Relaxed structures from a DFT study of Al on Ru's site at the top of the slip by 1/3[1-100] on (0001) in Ru (P63/mmc)

They can include metastable forms and reference structures, such as a clean host or a free molecule. Learned potentials proposed many of the starting structures, and made any amorphous part.

A guest at one site (AlRu119), relaxed in r2SCAN with the slip held:
120
Lattice="8.1128 -4.6839 0 0 9.3679 0 0 0.8743 21.4274" pbc="T T T"
Ru 5.409 -1.563 0.989
Ru 1.353 0.779 0.995
Ru 4.056 0.779 0.995
Ru 6.763 0.78 0.993
Ru 0 3.122 1.002
Ru 2.704 3.124 0.987
Ru 5.408 3.122 1.002
Ru 1.351 5.466 0.994
Ru 4.058 5.466 0.994
Ru 6.758 5.464 0.993
Ru 0 7.805 0.989
Ru 2.704 7.809 1.001
Ru 4.054 -0.783 3.136
Ru 6.763 -0.786 3.146
Ru 0.001 1.562 3.127
Ru 2.704 1.563 3.149
Ru 5.408 1.562 3.127
Ru 1.348 3.904 3.128
Ru 4.06 3.904 3.128
Ru 6.758 3.898 3.146
Ru 0 6.248 3.138
Ru 2.704 6.25 3.142
Ru 5.408 6.248 3.138
Ru 1.355 8.585 3.136
Ru 6.762 0.775 5.247
Ru 2.704 3.131 5.226
Ru 6.759 5.459 5.247
Ru 5.406 -1.558 5.254
Ru 1.36 0.782 5.251
Ru 4.049 0.782 5.251
Ru 0.012 3.118 5.266
Ru 5.397 3.118 5.266
Ru 1.351 5.463 5.252
Ru 4.058 5.463 5.252
Ru 0.002 7.809 5.254
Ru 2.704 7.814 5.27
Ru 8.051 -3.131 7.347
Ru 5.47 1.552 7.347
Ru 8.109 1.563 7.342
Ru 2.704 6.233 7.347
Ru 5.412 6.247 7.342
Ru 4.063 -0.794 7.401
Ru 6.766 -0.79 7.362
Al 2.704 1.583 7.423
Ru 1.324 3.929 7.386
Ru 4.084 3.929 7.386
Ru 6.755 3.894 7.362
Ru 1.345 8.574 7.401
Ru 2.704 3.979 9.648
Ru 6.761 -3.023 9.669
Ru 2.704 -0.697 9.674
Ru 5.416 -0.686 9.679
Ru 8.108 -0.687 9.672
Ru 1.33 1.656 9.661
Ru 4.079 1.656 9.661
Ru 6.76 1.661 9.669
Ru 5.414 3.997 9.672
Ru 8.105 3.998 9.679
Ru 1.354 6.346 9.659
Ru 4.055 6.346 9.659
Ru 5.408 -2.25 11.773
Ru 1.354 0.092 11.776
Ru 4.055 0.092 11.776
Ru 6.761 0.094 11.778
Ru 0.006 2.435 11.761
Ru 2.704 2.434 11.755
Ru 5.403 2.435 11.761
Ru 1.356 4.78 11.767
Ru 4.053 4.78 11.767
Ru 6.76 4.778 11.778
Ru 0.001 7.118 11.773
Ru 2.704 7.122 11.764
Ru 6.761 -3.027 13.888
Ru 2.704 -0.688 13.893
Ru 5.407 -0.687 13.886
Ru 1.357 1.656 13.89
Ru 4.052 1.656 13.89
Ru 6.76 1.657 13.888
Ru 0.003 3.998 13.886
Ru 2.704 3.993 13.88
Ru 5.406 3.998 13.886
Ru 1.352 6.338 13.889
Ru 4.056 6.338 13.889
Ru 0.001 8.681 13.886
Ru 5.409 -2.248 16.034
Ru 1.352 0.093 16.035
Ru 4.057 0.093 16.035
Ru 6.761 0.093 16.033
Ru 0 2.437 16.029
Ru 2.704 2.437 16.036
Ru 5.409 2.437 16.029
Ru 1.351 4.777 16.034
Ru 4.057 4.777 16.034
Ru 6.76 4.776 16.033
Ru -0.001 7.119 16.034
Ru 2.704 7.12 16.033
Ru 6.762 -3.029 18.166
Ru 2.704 -0.686 18.167
Ru 5.408 -0.687 18.164
Ru 1.353 1.655 18.163
Ru 4.056 1.655 18.163
Ru 6.76 1.655 18.166
Ru 0.001 3.996 18.167
Ru 2.704 3.998 18.157
Ru 5.408 3.996 18.167
Ru 1.351 6.339 18.166
Ru 4.058 6.339 18.166
Ru 0.001 8.681 18.164
Ru 5.409 -2.248 20.288
Ru 1.353 0.093 20.288
Ru 4.055 0.093 20.288
Ru 6.763 0.093 20.289
Ru 0.002 2.437 20.284
Ru 2.704 2.437 20.303
Ru 5.406 2.437 20.284
Ru 1.352 4.776 20.286
Ru 4.057 4.776 20.286
Ru 6.759 4.777 20.289
Ru -0.001 7.12 20.288
Ru 2.704 7.121 20.284

A guest at one site (AlRu119), relaxed in r2SCAN with the slip held:
120
Lattice="8.1128 -4.6839 0 0 9.3679 0 0 0.8743 21.4274" pbc="T T T"
Ru 5.406 -1.56 0.997
Ru 8.112 -1.553 0.986
Ru 1.352 0.78 1.014
Ru 4.062 0.777 0.984
Ru 6.759 0.78 0.992
Ru 2.706 3.131 0.986
Ru 5.411 3.124 0.997
Ru 8.106 3.119 0.985
Ru 1.352 5.463 0.998
Ru 4.058 5.464 0.992
Ru 6.755 5.461 0.984
Ru 2.711 7.803 0.985
Ru 8.112 -3.124 3.1
Ru 4.053 -0.782 3.142
Ru 6.76 -0.779 3.138
Ru 2.705 1.56 3.1
Ru 5.407 1.561 3.139
Ru 1.352 3.901 3.141
Ru 4.057 3.905 3.138
Ru 6.764 3.902 3.142
Ru 0.001 6.245 3.137
Ru 2.704 6.245 3.137
Ru 5.41 6.245 3.139
Ru 1.352 8.592 3.107
Ru 5.412 -1.564 5.256
Al 1.352 0.802 5.276
Ru 4.055 0.764 5.26
Ru 6.762 0.783 5.257
Ru 0.003 3.133 5.261
Ru 2.701 3.133 5.261
Ru 5.405 3.12 5.256
Ru 8.107 3.119 5.263
Ru 6.762 5.448 5.26
Ru 1.352 5.465 5.253
Ru 4.056 5.467 5.257
Ru 2.71 7.803 5.263
Ru 8.073 -3.124 7.411
Ru 4.057 -0.796 7.359
Ru 6.761 -0.77 7.355
Ru 2.744 1.56 7.411
Ru 5.4 1.553 7.357
Ru 1.352 3.908 7.355
Ru 4.056 3.914 7.355
Ru 6.76 3.888 7.359
Ru 0.014 6.24 7.359
Ru 2.69 6.24 7.359
Ru 5.417 6.237 7.357
Ru 1.352 8.62 7.409
Ru 6.763 -3.022 9.661
Ru 2.721 -0.693 9.682
Ru 5.405 -0.683 9.665
Ru 1.352 1.629 9.652
Ru 4.054 1.662 9.661
Ru 6.762 1.656 9.669
Ru 0.006 3.998 9.666
Ru 2.698 3.998 9.666
Ru 5.412 4.001 9.665
Ru 8.096 3.991 9.682
Ru 4.055 6.34 9.669
Ru 1.352 6.351 9.668
Ru 5.406 -2.248 11.774
Ru 1.352 0.093 11.771
Ru 4.057 0.099 11.768
Ru 6.763 0.091 11.766
Ru 0.004 2.436 11.772
Ru 2.7 2.436 11.772
Ru 5.411 2.436 11.774
Ru 8.11 2.433 11.774
Ru 1.352 4.778 11.766
Ru 4.054 4.775 11.766
Ru 6.76 4.783 11.768
Ru 2.707 7.117 11.774
Ru 6.762 -3.028 13.887
Ru 2.705 -0.687 13.891
Ru 5.408 -0.685 13.887
Ru 1.352 1.651 13.891
Ru 4.055 1.656 13.887
Ru 6.76 1.653 13.889
Ru 0.001 3.998 13.888
Ru 2.703 3.998 13.888
Ru 5.409 3.999 13.887
Ru 8.112 3.997 13.891
Ru 1.352 6.338 13.89
Ru 4.058 6.337 13.889
Ru 5.409 -2.249 16.034
Ru 1.352 0.093 16.032
Ru 4.056 0.094 16.034
Ru 6.761 0.093 16.031
Ru 0 2.436 16.03
Ru 2.704 2.436 16.03
Ru 5.408 2.435 16.034
Ru 8.111 2.436 16.035
Ru 1.352 4.778 16.033
Ru 4.057 4.777 16.031
Ru 6.761 4.778 16.034
Ru 2.706 7.12 16.035
Ru 6.764 -3.03 18.161
Ru 2.704 -0.685 18.163
Ru 5.407 -0.686 18.166
Ru 1.352 1.655 18.173
Ru 4.053 1.654 18.161
Ru 6.76 1.655 18.167
Ru 0.001 3.997 18.161
Ru 2.704 3.997 18.161
Ru 5.41 3.998 18.166
Ru 1.352 6.337 18.164
Ru 4.057 6.339 18.167
Ru 0 8.683 18.163
Ru 5.408 -2.249 20.285
Ru 1.352 0.094 20.292
Ru 4.055 0.094 20.294
Ru 6.761 0.094 20.284
Ru 0.002 2.437 20.291
Ru 2.703 2.437 20.291
Ru 5.409 2.435 20.285
Ru 8.112 2.435 20.284
Ru 1.352 4.776 20.294
Ru 4.056 4.778 20.284
Ru 6.763 4.778 20.294
Ru 2.705 7.119 20.284

A guest at one site (AlRu119), relaxed in r2SCAN with the slip held:
120
Lattice="8.1128 -4.6839 0 0 9.3679 0 0 0.8743 21.4274" pbc="T T T"
Ru 5.41 -1.561 0.992
Ru 1.349 0.779 0.961
Ru 4.06 0.779 0.961
Ru 6.76 0.779 0.991
Ru 0.001 3.121 0.999
Ru 2.704 3.127 0.965
Ru 5.408 3.121 0.999
Ru 8.112 3.123 0.992
Ru 1.353 5.466 0.991
Ru 4.056 5.466 0.991
Ru 6.762 5.463 0.991
Ru 2.704 7.807 0.996
Ru 8.099 -3.112 3.14
Ru 4.055 -0.796 3.139
Ru 6.759 -0.78 3.141
Al 2.704 1.558 3.114
Ru 5.423 1.572 3.14
Ru 1.336 3.911 3.138
Ru 4.072 3.911 3.138
Ru 6.762 3.904 3.141
Ru 0 6.245 3.141
Ru 2.704 6.243 3.138
Ru 5.408 6.245 3.141
Ru 1.354 8.572 3.139
Ru 5.411 -1.562 5.261
Ru 1.359 0.782 5.29
Ru 4.05 0.782 5.29
Ru 6.76 0.777 5.262
Ru 0.003 3.123 5.258
Ru 2.704 3.114 5.282
Ru 5.405 3.123 5.258
Ru 8.111 3.122 5.261
Ru 1.356 5.47 5.259
Ru 4.053 5.47 5.259
Ru 6.761 5.461 5.262
Ru 2.704 7.809 5.255
Ru 8.098 -3.124 7.372
Ru 4.065 -0.785 7.377
Ru 6.759 -0.788 7.357
Ru 2.704 1.569 7.351
Ru 5.423 1.56 7.372
Ru 8.11 1.556 7.361
Ru 1.356 3.915 7.374
Ru 4.052 3.915 7.374
Ru 6.763 3.896 7.357
Ru 5.411 6.24 7.361
Ru 2.704 6.251 7.355
Ru 1.344 8.583 7.377
Ru 6.754 -3.025 9.672
Ru 2.704 -0.694 9.668
Ru 5.412 -0.679 9.67
Ru 1.355 1.652 9.669
Ru 4.053 1.652 9.669
Ru 6.767 1.659 9.672
Ru 0 3.992 9.668
Ru 2.704 3.988 9.661
Ru 5.408 3.992 9.668
Ru 8.11 4.005 9.67
Ru 1.348 6.343 9.664
Ru 4.06 6.343 9.664
Ru 5.408 -2.247 11.772
Ru 1.353 0.093 11.773
Ru 4.055 0.093 11.773
Ru 6.763 0.094 11.773
Ru 0.002 2.435 11.77
Ru 2.704 2.436 11.772
Ru 5.407 2.435 11.77
Ru 1.352 4.778 11.768
Ru 4.056 4.778 11.768
Ru 6.758 4.778 11.773
Ru 0.001 7.121 11.772
Ru 2.704 7.119 11.771
Ru 6.761 -3.028 13.888
Ru 2.704 -0.687 13.89
Ru 5.409 -0.687 13.888
Ru 1.353 1.655 13.887
Ru 4.055 1.655 13.887
Ru 6.76 1.655 13.888
Ru 0.002 3.997 13.888
Ru 2.704 3.998 13.883
Ru 5.406 3.997 13.888
Ru 1.352 6.338 13.889
Ru 4.057 6.338 13.889
Ru 0 8.681 13.888
Ru 5.409 -2.248 16.033
Ru 1.352 0.094 16.03
Ru 4.056 0.094 16.03
Ru 6.762 0.092 16.033
Ru 0.002 2.437 16.029
Ru 2.704 2.435 16.044
Ru 5.406 2.437 16.029
Ru 1.352 4.777 16.028
Ru 4.056 4.777 16.028
Ru 6.759 4.776 16.033
Ru 0 7.12 16.033
Ru 2.704 7.121 16.031
Ru 6.76 -3.029 18.163
Ru 2.704 -0.685 18.169
Ru 5.409 -0.687 18.163
Ru 1.352 1.654 18.164
Ru 4.056 1.654 18.164
Ru 6.761 1.655 18.163
Ru 0.003 3.996 18.169
Ru 2.704 3.997 18.163
Ru 5.406 3.996 18.169
Ru 1.352 6.339 18.163
Ru 4.057 6.339 18.163
Ru 0 8.681 18.163
Ru 5.408 -2.248 20.284
Ru 8.108 -2.245 20.28
Ru 1.353 0.088 20.282
Ru 4.055 0.088 20.282
Ru 6.763 0.092 20.291
Ru 2.704 2.437 20.304
Ru 5.413 2.439 20.28
Ru 1.347 4.78 20.28
Ru 4.062 4.78 20.28
Ru 6.758 4.776 20.291
Ru 0 7.12 20.284
Ru 2.704 7.121 20.289

A guest at one site (AlRu119), relaxed in r2SCAN with the slip held:
120
Lattice="8.1128 -4.6839 0 0 9.3679 0 0 0.8743 21.4274" pbc="T T T"
Ru 5.41 -1.563 0.994
Al 1.352 0.781 0.998
Ru 4.074 0.769 0.994
Ru 6.761 0.781 0.994
Ru 0.003 3.142 0.994
Ru 2.702 3.142 0.994
Ru 5.408 3.121 0.994
Ru 8.096 3.114 0.994
Ru 1.352 5.467 0.995
Ru 4.056 5.465 0.994
Ru 6.743 5.453 0.994
Ru 2.721 7.798 0.994
Ru 4.052 -0.777 3.139
Ru 6.759 -0.782 3.141
Ru 5.409 1.562 3.143
Ru 1.352 3.901 3.139
Ru 4.059 3.902 3.141
Ru 6.766 3.907 3.139
Ru -0.001 6.246 3.144
Ru 2.705 6.246 3.144
Ru 5.408 6.246 3.143
Ru 0 1.562 3.168
Ru 2.704 1.562 3.168
Ru 1.352 8.582 3.17
Ru 5.406 -1.559 5.254
Ru 1.352 0.78 5.255
Ru 4.056 0.778 5.267
Ru 6.761 0.778 5.262
Ru 0 3.129 5.263
Ru 2.704 3.129 5.263
Ru 5.411 3.125 5.254
Ru 8.107 3.119 5.269
Ru 1.352 5.466 5.252
Ru 4.056 5.462 5.262
Ru 6.761 5.462 5.267
Ru 2.71 7.803 5.269
Ru 1.352 3.901 7.349
Ru 8.11 -3.113 7.367
Ru 4.05 -0.777 7.36
Ru 6.759 -0.782 7.364
Ru 2.707 1.571 7.367
Ru 5.411 1.558 7.363
Ru 4.058 3.902 7.364
Ru 6.767 3.907 7.36
Ru 0 6.239 7.367
Ru 2.704 6.239 7.367
Ru 5.406 6.242 7.363
Ru 1.352 8.585 7.368
Ru 6.759 -3.03 9.666
Ru 2.705 -0.686 9.671
Ru 5.41 -0.687 9.664
Ru 1.352 1.644 9.669
Ru 4.058 1.654 9.666
Ru 6.761 1.658 9.67
Ru 0.001 3.997 9.663
Ru 2.704 3.997 9.663
Ru 5.407 3.997 9.664
Ru 1.352 6.343 9.667
Ru 4.056 6.342 9.67
Ru 0 8.682 9.671
Ru 5.41 -2.248 11.769
Ru 1.352 0.093 11.771
Ru 4.056 0.093 11.77
Ru 6.763 0.093 11.767
Ru 0.001 2.437 11.765
Ru 2.703 2.437 11.765
Ru 5.407 2.436 11.769
Ru 1.352 4.778 11.768
Ru 4.054 4.777 11.767
Ru 6.761 4.777 11.77
Ru 0 7.12 11.771
Ru 2.705 7.12 11.771
Ru 6.763 -3.03 13.883
Ru 2.705 -0.686 13.885
Ru 5.407 -0.686 13.886
Ru 1.352 1.656 13.901
Ru 4.054 1.654 13.883
Ru 6.76 1.655 13.887
Ru 0.003 3.996 13.883
Ru 2.702 3.996 13.883
Ru 5.41 3.998 13.886
Ru 8.112 3.998 13.885
Ru 1.352 6.337 13.886
Ru 4.057 6.339 13.887
Ru 5.408 -2.249 16.029
Ru 1.352 0.092 16.031
Ru 4.055 0.095 16.039
Ru 6.76 0.095 16.029
Ru 0 2.437 16.032
Ru 2.704 2.437 16.032
Ru 5.409 2.435 16.029
Ru 8.112 2.434 16.03
Ru 1.352 4.778 16.037
Ru 4.057 4.778 16.029
Ru 6.762 4.779 16.039
Ru 2.705 7.118 16.03
Ru 6.757 -3.033 18.155
Ru 2.71 -0.689 18.157
Ru 5.407 -0.686 18.169
Ru 1.352 1.655 18.178
Ru 4.06 1.651 18.155
Ru 6.761 1.655 18.164
Ru 0.001 4.003 18.155
Ru 2.703 4.003 18.155
Ru 5.41 3.998 18.169
Ru 8.107 3.995 18.157
Ru 1.352 6.338 18.169
Ru 4.056 6.339 18.164
Ru 5.409 -2.247 20.285
Ru 8.111 -2.247 20.26
Ru 1.352 0.092 20.26
Ru 4.053 0.096 20.295
Ru 6.759 0.092 20.285
Ru 2.706 2.437 20.26
Ru 5.408 2.437 20.285
Ru 1.352 4.775 20.29
Ru 4.058 4.776 20.285
Ru 6.764 4.78 20.295
Ru 0.002 7.118 20.285
Ru 2.702 7.118 20.285

A guest at one site (AlRu119), relaxed in r2SCAN with the slip held:
120
Lattice="8.1128 -4.6839 0 0 9.3679 0 0 0.8743 21.4274" pbc="T T T"
Ru 5.406 -1.559 0.991
Ru 1.352 0.78 0.979
Ru 4.061 0.778 1.006
Ru 6.76 0.78 0.997
Ru -0.001 3.13 1.003
Ru 2.705 3.13 1.003
Ru 5.411 3.125 0.991
Ru 8.107 3.118 1.004
Ru 1.352 5.462 0.991
Ru 4.057 5.464 0.997
Ru 6.756 5.461 1.006
Ru 2.71 7.802 1.004
Ru 4.053 -0.781 3.136
Ru 6.76 -0.778 3.143
Ru 0.001 1.562 3.139
Ru 2.703 1.562 3.139
Ru 5.409 1.56 3.145
Ru 8.111 1.56 3.143
Ru 1.352 3.902 3.135
Ru 4.057 3.905 3.143
Ru 6.764 3.903 3.136
Ru 2.706 6.244 3.143
Ru 5.408 6.244 3.145
Ru 1.352 8.587 3.142
Ru 5.407 -1.56 5.258
Ru 8.112 -1.562 5.26
Ru 1.352 0.783 5.252
Ru 4.052 0.778 5.264
Ru 6.76 0.782 5.258
Ru 2.705 3.122 5.26
Ru 5.41 3.124 5.258
Ru 1.352 5.463 5.258
Ru 4.057 5.466 5.258
Ru 6.765 5.462 5.264
Ru 0.002 7.806 5.264
Ru 2.702 7.806 5.264
Ru 8.105 -3.118 7.367
Ru 4.056 -0.786 7.362
Ru 6.761 -0.778 7.36
Ru 2.712 1.566 7.367
Ru 5.402 1.56 7.362
Ru 1.352 3.901 7.356
Ru 4.056 3.906 7.36
Ru 6.762 3.898 7.362
Ru 0.005 6.241 7.362
Ru 2.7 6.241 7.362
Ru 5.415 6.244 7.362
Ru 1.352 8.596 7.371
Ru 6.76 -3.031 9.662
Ru 2.705 -0.685 9.663
Ru 5.406 -0.682 9.665
Ru 1.352 1.646 9.674
Ru 4.057 1.653 9.662
Ru 6.761 1.656 9.667
Ru 0.002 3.995 9.657
Ru 2.702 3.995 9.657
Ru 5.411 4.002 9.665
Ru 1.352 6.341 9.666
Ru 4.057 6.34 9.667
Ru -0.001 8.683 9.663
Ru 5.408 -2.248 11.766
Ru 1.352 0.091 11.772
Ru 4.056 0.095 11.773
Ru 6.762 0.093 11.764
Ru 0.002 2.435 11.768
Ru 2.702 2.435 11.768
Ru 5.409 2.436 11.766
Ru 1.352 4.779 11.769
Ru 4.055 4.777 11.764
Ru 6.761 4.779 11.773
Ru 0 7.119 11.768
Ru 2.705 7.119 11.768
Ru 6.756 -3.032 13.878
Ru 2.712 -0.689 13.88
Ru 5.407 -0.685 13.89
Ru 1.352 1.653 13.904
Ru 4.061 1.652 13.878
Ru 6.76 1.653 13.882
Ru 0.002 4.004 13.877
Ru 2.703 4.004 13.877
Ru 5.41 3.999 13.89
Ru 8.105 3.995 13.88
Ru 1.352 6.336 13.891
Ru 4.057 6.337 13.882
Ru 5.41 -2.248 16.031
Ru 8.109 -2.247 15.997
Ru 1.352 0.089 15.999
Ru 4.055 0.095 16.037
Ru 6.76 0.093 16.033
Ru 2.708 2.437 15.997
Ru 5.407 2.436 16.031
Ru 1.352 4.778 16.036
Ru 4.057 4.777 16.033
Ru 6.762 4.779 16.037
Ru 0 7.119 16.031
Ru 2.704 7.119 16.031
Ru 6.75 -3.039 18.165
Ru 2.718 -0.692 18.166
Ru 5.41 -0.689 18.167
Ru 4.067 1.645 18.165
Al 1.352 1.656 18.155
Ru 6.761 1.655 18.166
Ru 0.004 4.011 18.164
Ru 2.7 4.011 18.164
Ru 5.407 3.995 18.167
Ru 8.099 3.992 18.166
Ru 1.352 6.343 18.167
Ru 4.056 6.339 18.166
Ru 5.408 -2.248 20.292
Ru 1.352 0.094 20.322
Ru 4.054 0.096 20.286
Ru 6.76 0.094 20.29
Ru 0 2.435 20.322
Ru 2.704 2.435 20.322
Ru 5.409 2.436 20.292
Ru 1.352 4.776 20.285
Ru 4.057 4.778 20.29
Ru 6.763 4.78 20.286
Ru 0 7.118 20.292
Ru 2.704 7.118 20.292
